Relaxed structures: amorphous Hf44Zr39Sc17 oxide

A learned potential made each cell by melting and quenching, and DFT then relaxed it at 0 K.

A cell of the glass, with its volume free (Hf15O65Sc6Zr13), relaxed in r2SCAN+rVV10:
99
Lattice="10.711 0 0 0 10.711 0 0 0 10.711" pbc="T T T"
Sc 6.725 3.187 0.27
O 5.228 4.91 0.405
Zr 1.44 5.872 0.369
Hf 6.745 6.237 0.417
Hf 10.118 3.283 0.603
Hf 8.636 0.392 0.796
Zr 4.418 9.505 0.844
O 8.802 9.075 0.853
O 8.214 4.693 1.118
Sc 1.381 0.095 1.23
O 1.153 2.136 1.197
O 3.05 3.8 1.177
O 5.82 8.047 1.189
O 0.518 7.494 1.461
O 5.146 0.454 1.614
O 0.44 4.631 1.632
O 9.017 2.275 1.923
O 2.931 6.127 2.042
O 2.709 9.46 2.062
O 6.17 3.209 2.299
O 10.308 10.565 2.29
Hf 4.543 4.66 2.382
O 6.415 5.927 2.533
Hf 9.897 8.584 2.542
O 7.756 0.339 2.714
Hf 1.69 3.372 2.833
Sc 7.828 4.385 3.07
Zr 2.343 7.729 3.108
Sc 6.269 7.95 3.205
Zr 6.005 1.127 3.276
O 3.565 3.156 3.55
O 8.301 8.186 3.638
O 4.296 7.926 3.661
Zr 9.441 1.146 3.849
O 0.921 1.777 3.884
O 0.597 8.396 3.933
O 0.804 4.546 4.144
O 5.429 10.325 4.422
O 8.754 3.017 4.481
O 4.594 5.163 4.483
O 8.812 5.573 4.608
O 5.965 2.504 4.847
O 6.327 7.147 5.038
O 10.484 10.568 5.122
O 2.364 7.2 5.208
O 8.101 0.696 5.331
Zr 4.389 6.917 5.497
O 2.565 10.027 5.548
Hf 4.198 3.485 5.611
Zr 10.199 4.295 5.562
Hf 8.233 7.252 5.57
Zr 1.477 1.141 5.744
O 3.503 1.57 5.845
Zr 1.102 8.661 5.989
Hf 4.515 10.491 6.186
O 2.37 3.998 6.285
O 9.88 8.221 6.305
Zr 7.376 2.412 6.368
O 0.092 2.439 6.452
O 7.438 9.046 6.601
Hf 9.107 10.194 6.75
O 4.729 8.496 6.93
O 5.674 3.745 7.098
O 8.624 3.81 7.089
O 6.021 0.921 7.23
O 0.043 5.311 7.255
O 3.909 5.93 7.333
O 7.766 6.554 7.4
O 0.547 10.471 7.376
O 8.613 1.192 7.783
O 2 8.345 7.851
Hf 1.956 4.984 7.963
O 3.807 0.052 8.186
Zr 10.186 2.197 8.428
Zr 7.129 8.253 8.466
O 3.355 3.662 8.63
Sc 8.932 5.378 8.593
Hf 3.808 7.7 8.63
O 8.875 9.306 8.718
O 1.465 1.588 8.838
Hf 5.1 4.72 8.798
Hf 1.952 10.261 8.943
Hf 5.529 0.779 9.122
O 5.593 6.819 9.275
O 9.326 3.637 9.547
O 7.014 4.627 9.489
O 2.859 6.105 9.559
O 5.806 9.559 9.616
O 0.024 6.425 9.72
O 1.158 4.032 9.807
O 5.017 2.576 9.937
O 8.176 7.056 9.919
Sc 9.962 8.243 10.076
O 3.183 8.786 10.132
Zr 2.747 2.597 10.255
O 7.166 1.237 10.431
O 9.963 1.345 10.367
O 0.66 9.741 10.398
O 3.022 0.542 10.674

A cell of the glass, with its volume free (Hf15O67Sc6Zr14), relaxed in r2SCAN+rVV10:
102
Lattice="11.0001 0 0 0 11.0001 0 0 0 11.0001" pbc="T T T"
O 3.097 8.062 0.361
Hf 0.149 1.505 0.671
Sc 6.134 0.09 0.782
Zr 7.4 2.838 0.906
O 9.45 2.595 0.954
Hf 9.37 9.727 0.964
O 4.166 10.378 1.305
O 7.945 0.061 1.371
O 5.554 2.022 1.367
O 4.818 4.685 1.394
O 7.719 4.811 1.492
Zr 9.828 4.753 1.739
O 10.92 10.829 1.719
O 0.801 4.207 1.762
Hf 2.652 4.934 1.758
Hf 6.239 6.178 1.939
O 1.467 1.787 2.137
Sc 3.079 0.637 2.311
Sc 3.357 8.476 2.326
O 10.081 6.504 2.447
O 5.252 7.885 2.459
O 2.505 6.607 2.731
O 9.592 9.16 2.885
O 7.246 2.846 3.111
Hf 5.133 3.105 3.148
O 3.102 3.486 3.088
O 2.188 10.039 3.071
O 9.926 3.607 3.531
O 7.392 7.155 3.465
O 4.367 1.176 3.694
O 5.692 5.143 3.69
Hf 0.293 10.087 3.687
Zr 0.951 2.937 3.777
Zr 9.309 7.446 3.962
O 10.911 1.066 4.21
O 0.626 8.038 4.357
Hf 5.735 8.011 4.528
O 3.735 8.025 4.579
O 1.219 4.827 4.663
Zr 8.488 2.791 4.755
Hf 2.239 6.691 4.801
O 8.17 0.921 5.14
O 5.209 3.038 5.2
O 1.979 1.99 5.4
O 9.079 8.945 5.521
O 6.154 9.658 5.543
O 9.85 6.444 5.633
Hf 3.948 1.379 5.673
Hf 5.893 4.94 5.717
O 3.721 5.386 5.739
O 0.475 10.146 5.807
O 10.36 2.959 6.011
O 7.818 4.328 6.054
O 6.079 6.871 6.052
Hf 0.251 1.058 6.29
Zr 10.966 4.956 6.328
Hf 7.993 10.344 6.306
O 3.508 10.55 6.264
Sc 10.921 8.225 6.38
O 1.311 6.666 6.62
O 5.679 0.899 6.941
O 9.488 0.381 7.441
Zr 3.315 4.495 7.416
Hf 5.021 10.011 7.365
O 3.603 2.413 7.484
O 5.555 4.243 7.745
O 1.363 4.106 7.83
O 7.524 2.437 7.863
O 1.126 0.738 8.124
O 9.906 5.221 8.068
O 7.088 9.683 8.063
O 10.348 8.656 8.251
Zr 8.009 4.475 8.351
Zr 5.628 2.169 8.571
O 3.837 5.906 8.709
O 4.696 8.541 8.735
O 7.751 6.455 8.833
Hf 8.737 1.328 9.045
O 2.178 9.028 9.048
O 4.31 0.358 9.098
Zr 2.545 1.651 9.257
O 9.526 3.099 9.265
Hf 0.455 9.945 9.309
O 0.696 6.418 9.474
Zr 6.663 8.093 9.52
Zr 0.21 4.456 9.584
Sc 2.477 7.071 9.683
Sc 9.796 7.233 9.735
O 4.08 3.022 9.829
O 6.732 3.873 10.089
O 6.989 1.273 10.154
Zr 4.846 4.917 10.249
O 10.044 0.272 10.304
O 1.132 2.722 10.306
Zr 3.744 9.7 10.357
O 1.991 0.215 10.653
O 8.316 8.388 10.733
O 5.823 9.507 10.714
O 2.764 5.246 10.818
O 9.831 5.359 10.788
O 10.858 8.765 10.814
O 5.865 6.594 10.911

A cell of the glass, with its volume free (Hf15O65Sc6Zr13), relaxed in r2SCAN+rVV10:
99
Lattice="10.8586 0 0 0 10.8586 0 0 0 10.8586" pbc="T T T"
Zr 5.54 0.618 0.078
O 0.469 5.718 0.104
O 7.579 0.988 0.212
Hf 1.761 10.49 0.232
O 2.979 4.297 0.375
Sc 8.994 10.339 0.358
O 4.528 2.245 0.659
O 6.353 7.515 0.652
O 0.359 3.17 1.234
Sc 4.687 8.53 1.191
O 0.854 9.281 1.531
Hf 2.597 2.571 1.662
O 8.375 3.244 1.676
O 2.763 0.457 1.822
O 8.637 8.96 1.788
Zr 10.642 5.202 1.872
O 5.457 10.505 1.881
O 9.744 0.471 2.035
O 8.792 5.837 2.3
Hf 7.502 7.379 2.359
O 3.471 7.89 2.523
O 1.029 6.456 2.756
Zr 10.225 2.197 2.899
O 6.198 5.759 2.903
Zr 1.545 8.354 3.158
Hf 4.129 0.306 3.252
O 1.36 1.955 3.348
O 3.977 2.25 3.28
Hf 7.516 4.251 3.288
O 5.886 8.279 3.253
Zr 9.385 9.869 3.502
O 3.427 4.96 3.595
O 10.85 4.21 3.682
Zr 4.59 6.627 3.958
O 2.41 10.204 4.137
O 8.236 8.079 4.239
O 8.843 2.791 4.273
O 6.218 3.367 4.418
O 10.73 8.631 4.385
O 7.77 10.685 4.392
O 10.236 0.641 4.634
Sc 1.713 5.497 4.594
O 2.582 7.384 4.845
Sc 4.2 3.5 4.946
O 4.829 10.319 4.935
O 8.114 5.245 4.99
Hf 6.54 9.172 5.034
Hf 1.328 0.97 5.152
O 0.006 6.011 5.469
Zr 9.864 4.169 5.642
O 5.144 5.407 5.605
O 5.01 7.896 5.685
Sc 8.445 1.199 5.87
Zr 9.494 7.403 5.934
Zr 3.239 9.177 5.909
O 3.037 1.796 5.964
O 0.468 2.754 6.014
O 2.636 4.49 6.144
Hf 6.805 4.315 6.391
O 1.389 10.216 6.443
O 6.686 0.356 6.726
O 5.361 2.957 6.718
O 8.356 3.049 6.738
O 7.584 8.458 6.664
O 9.299 5.565 7.263
Sc 4.653 6.471 7.305
Hf 2.066 3.04 7.384
O 10.229 8.486 7.353
O 3.899 10.406 7.441
O 9.152 0.124 7.531
O 3.192 7.881 7.536
Hf 5.052 1.231 7.643
O 6.398 5.456 7.986
Hf 7.546 9.837 8.1
Zr 0.233 10.177 8.086
O 0.853 1.416 8.173
O 3.569 2.37 8.643
O 1.036 6.569 8.676
O 5.631 7.872 8.69
O 0.978 3.932 8.907
O 3.777 5.25 8.852
Zr 10.292 5.522 9.029
Hf 3.953 9.057 8.988
O 5.759 10.529 9.099
O 1.836 9.593 9.278
O 6.061 2.247 9.393
O 9.358 3.378 9.76
Zr 6.803 6.491 9.765
O 8.327 9.22 9.755
Hf 0.259 2.273 9.896
Zr 4.509 3.669 9.945
O 8.693 6.303 9.992
Hf 2.32 6.021 10.072
O 10.666 0.202 10.224
O 3.485 7.569 10.545
O 6.343 4.588 10.613
Hf 7.676 3.012 10.659
O 1.94 1.666 10.781
O 3.89 10.09 10.789

A cell of the glass, with its volume free (Hf15O65Sc6Zr13), relaxed in r2SCAN+rVV10:
99
Lattice="10.7967 0 0 0 10.7967 0 0 0 10.7967" pbc="T T T"
O 0.416 1.581 0.013
Zr 8.558 9.589 0.127
O 2.603 7.596 0.199
O 2.147 10.161 0.197
Sc 0.773 8.687 0.403
O 4.905 10.694 0.52
O 3.102 2.396 0.65
Sc 4.967 6.317 0.567
Zr 9.461 2.352 0.68
O 8.932 4.297 0.679
O 6.96 6.087 1.034
O 7.308 2.335 1.069
O 10.192 10.045 1.293
O 2.064 5.186 1.384
O 5.144 8.173 1.385
Hf 1.827 0.905 1.473
O 8.741 7.969 1.462
O 5.125 4.406 1.611
O 7.323 10.515 1.607
Hf 7.104 4.162 1.887
Zr 3.309 3.722 2.256
O 1.024 8.094 2.413
Hf 5.181 9.919 2.488
O 3.401 0.225 2.636
O 9.426 2.136 2.709
O 1.472 2.708 2.664
Zr 7.45 7.359 2.896
Hf 1.488 6.274 2.99
O 0.918 0.097 3.096
Sc 10.326 9.286 3.135
O 8.061 5.402 3.258
O 5.883 0.719 3.522
Hf 7.889 0.923 3.493
O 10.729 5.132 3.458
O 3.176 5.403 3.637
O 6.907 3.142 3.687
O 3.873 8.797 3.735
O 6.451 8.849 3.823
Zr 0.053 3.105 4.03
O 3.959 3.044 4.081
O 9.225 7.635 4.064
Hf 2.4 10.135 4.248
O 5.983 6.41 4.382
O 9.038 10.331 4.369
Sc 5.46 2.004 4.94
Zr 7.134 4.84 4.994
O 0.719 9.165 4.983
O 1.206 6.466 5.108
Hf 9.924 6.187 5.205
Hf 5.066 8.108 5.302
O 10.55 1.648 5.369
O 9.278 4.076 5.39
O 2.83 0.823 5.532
O 7.512 1.388 5.491
O 1.595 3.578 5.527
Zr 3.396 4.494 5.475
O 5.57 3.917 5.914
O 3.629 6.493 6.132
O 3.119 9.074 6.094
O 8.114 6.18 6.168
Hf 9.888 9.646 6.22
O 5.491 9.972 6.185
Sc 1.346 1.843 6.633
Zr 1.695 7.715 6.595
Sc 9.143 2.409 6.726
O 10.392 7.645 6.744
O 8.006 9.01 6.906
O 5.257 1.479 7.017
Hf 7.05 0.103 7.178
O 5.708 7.481 7.151
Hf 3.788 10.79 7.174
O 0.733 10.429 7.342
O 9.103 0.36 7.434
O 3.743 4.108 7.653
Zr 7.589 7.18 7.905
O 10.698 2.313 7.977
O 7.563 2.458 7.97
Hf 5.84 3.357 7.951
O 2.671 1.517 8.239
Zr 4.352 6.237 8.166
O 2.184 6.767 8.343
O 6.195 5.276 8.374
O 3.639 9.586 8.667
O 8.801 5.796 8.832
Zr 10.62 0.512 8.992
O 6.657 10.571 9.116
Hf 3.053 3.078 9.497
O 1.359 4.028 9.576
O 5.184 2.508 9.666
O 4.949 7.433 9.701
O 10.266 9.422 9.679
O 7.885 7.988 9.8
O 3.758 5.129 10.029
O 8.737 0.901 10.233
Hf 1.748 5.852 10.18
Hf 3.913 9.056 10.493
Zr 6.325 1.072 10.576
Zr 8.853 6.281 10.678
O 0.029 6.747 10.773

A cell of the glass, with its volume free (Hf15O67Sc6Zr14), relaxed in r2SCAN+rVV10:
102
Lattice="10.7935 0 0 0 10.7935 0 0 0 10.7935" pbc="T T T"
Hf 3.576 5.647 0.02
O 0.409 6.659 0.132
O 6.681 9 0.101
O 7.351 0.764 0.183
O 7.317 6.159 0.23
O 4.91 1.703 0.357
Zr 0.339 8.807 0.378
Zr 8.789 2.334 0.623
Sc 2.976 0.694 0.738
O 5.066 4.451 0.688
Hf 9.366 6.102 0.771
O 2.002 4.627 0.854
O 9.192 8.14 0.928
O 1.703 9.987 1.199
O 10.755 2.496 1.277
Sc 4.94 8.654 1.292
Hf 8.2 9.905 1.328
O 7.276 3.229 1.753
O 3.424 6.694 1.811
Sc 6.13 1.53 1.939
Hf 6.58 5.107 1.864
O 8.857 0.918 2.172
O 10.544 5.095 2.218
O 0.83 7.837 2.342
O 6.212 10.317 2.371
O 2.172 1.573 2.51
Hf 1.551 5.959 2.523
O 5.89 7.14 2.516
O 8.32 5.934 2.668
O 3.782 9.505 2.65
Zr 0.05 1.637 3.08
O 0.062 10.394 3.174
O 8.527 9.115 3.255
Zr 1.824 9.363 3.269
O 4.821 1.607 3.55
O 3.11 4.808 3.541
Hf 3.079 2.81 3.798
O 9.199 2.977 3.79
O 5.856 4.853 3.768
Zr 4.424 6.458 3.827
Sc 7.49 7.61 3.943
Hf 9.646 4.904 4.033
O 2.712 7.502 4.175
Zr 4.877 10.317 4.161
O 1.115 3.046 4.376
O 0.557 5.926 4.461
O 5.825 8.525 4.784
O 2.826 10.576 4.818
Hf 9.614 9.838 4.853
O 10.395 0.987 5.145
O 8.103 5.887 5.143
O 0.741 8.997 5.247
O 7.976 0.11 5.502
Hf 8.662 2.003 5.58
O 6.666 2.671 5.561
O 8.518 8.319 5.741
O 3.306 2.617 5.783
Zr 6.437 4.685 5.832
Zr 1.557 7.144 5.841
O 4.877 5.979 5.865
O 9.902 4.002 6.045
O 5.362 0.016 6.103
Hf 1.01 3.502 6.426
Zr 1.473 0 6.526
Zr 4.994 1.906 6.578
O 2.12 5.167 6.591
Sc 6.779 9.402 6.731
Hf 8.783 6.664 7.039
O 10.768 7.043 7.09
O 3.129 7.563 7.096
O 1.176 1.792 7.296
O 10.387 10.228 7.29
O 5.199 3.851 7.372
O 7.741 4.88 7.393
O 8.794 2.093 7.537
Zr 3.809 5.501 7.665
O 2.774 10.241 7.823
O 7.301 7.664 7.856
O 7.506 10.498 8.37
O 5.183 1.512 8.544
O 5.334 9.049 8.463
O 0.418 4.239 8.572
Hf 9.366 0.369 8.669
Hf 9.015 3.897 8.699
Sc 0.584 6.433 8.945
Hf 3.261 8.65 8.893
O 9.302 6.113 9.002
O 5.339 5.678 9.112
O 2.653 6.444 9.178
O 3.378 4.034 9.324
O 1.249 8.566 9.411
Zr 5.319 3.321 9.641
Hf 6.4 7.328 9.608
O 9.931 2.093 9.664
O 7.348 3.247 9.708
Zr 5.854 10.737 9.708
O 2.014 1.663 10.22
Zr 0.988 3.247 10.391
O 4.512 7.539 10.47
O 4.075 10.011 10.543
O 9.704 10.268 10.522
O 9.497 4.245 10.73

A cell of the glass, with its volume free (Hf15O65Sc6Zr13), relaxed in r2SCAN+rVV10:
99
Lattice="10.8448 0 0 0 10.8448 0 0 0 10.8448" pbc="T T T"
Hf 4.857 3.177 0.025
O 3.019 1.949 0.065
O 9.878 3.542 0.136
O 2.794 9.31 0.055
O 6.685 3.886 0.248
O 3.936 4.969 0.198
Sc 4.184 0.034 0.26
O 0.157 0.865 0.597
Zr 8.12 2.669 0.718
O 0.151 5.823 0.726
O 8.185 0.538 0.761
Zr 2.202 5.648 0.867
Zr 9.808 10.091 0.882
O 5.767 9.927 1.23
O 6.239 7.146 1.59
O 1.554 3.803 1.721
Zr 2.069 9.197 1.914
O 2.885 0.245 1.957
O 4.456 3.008 2.086
Zr 10.355 4.368 2.109
O 8.393 4.886 2.146
O 2.013 7.111 2.215
Zr 2.639 2.165 2.425
O 8.461 9.157 2.356
O 0.137 9.687 2.533
Hf 7.12 10.76 2.466
O 6.858 1.926 2.557
O 9.654 2.517 2.675
O 3.75 8.898 2.878
Zr 7.136 6.164 2.979
O 10.778 5.461 3.724
Hf 5.556 2.841 3.893
O 6.013 4.794 3.929
O 8.833 0.192 4.033
O 1.225 1.833 3.996
Hf 9.614 8.954 4.032
O 3.822 1.761 4.163
O 3.088 5.08 4.153
Sc 1.697 6.457 4.199
O 6.192 10.326 4.184
O 8.587 7.055 4.317
Hf 10.096 1.759 4.441
O 5.864 7.272 4.545
Zr 4.627 8.937 4.54
O 0.53 8.225 4.702
O 3.206 7.515 5.316
O 6.623 1.926 5.412
O 9.57 3.431 5.414
Zr 4.446 5.661 5.47
Hf 9.853 5.374 5.565
Zr 2.565 1.281 5.663
O 3.413 10.142 5.703
O 8.573 9.213 5.789
O 0.884 0.031 5.932
Hf 7.383 0.107 5.853
O 4.764 3.628 5.858
O 0.837 5.874 6.096
Hf 7.267 7.628 6.078
Sc 1.759 8.884 6.178
O 5.921 9.281 6.434
O 9.169 1.091 6.466
O 1.756 2.799 6.62
O 8.341 6.021 6.668
O 5.791 6.333 6.999
O 3.973 1.195 7.343
O 3.24 5.491 7.291
Zr 5.575 2.632 7.35
Zr 1.52 4.503 7.466
Zr 10.676 0.141 7.74
O 6.511 0.636 7.679
Sc 9.003 2.803 7.666
O 7.243 3.826 7.724
O 0.288 8.932 7.737
Hf 4.594 10.135 7.669
O 10.179 4.511 7.752
O 3.041 8.837 7.924
O 7.665 7.9 8.077
Hf 7.149 5.753 8.412
O 10.651 2.019 8.545
O 9.099 10.266 8.797
O 4.792 3.786 8.863
O 0.239 6.87 8.969
Hf 9.398 8.179 9.044
O 1.47 0.158 9.052
Sc 4.073 5.769 9.132
Hf 1.66 8.49 9.365
O 8.149 2.081 9.525
O 1.424 4.119 9.523
O 5.305 9.693 9.52
Sc 7.309 0.319 9.593
O 8.654 6.186 9.703
O 5.778 6.671 9.665
Hf 10.373 5.15 9.762
O 2.57 6.811 10.029
Hf 1.116 1.875 10.083
O 5.617 1.328 10.432
O 0.007 8.859 10.579
O 8.129 8.852 10.607
Hf 6.268 8.27 10.829
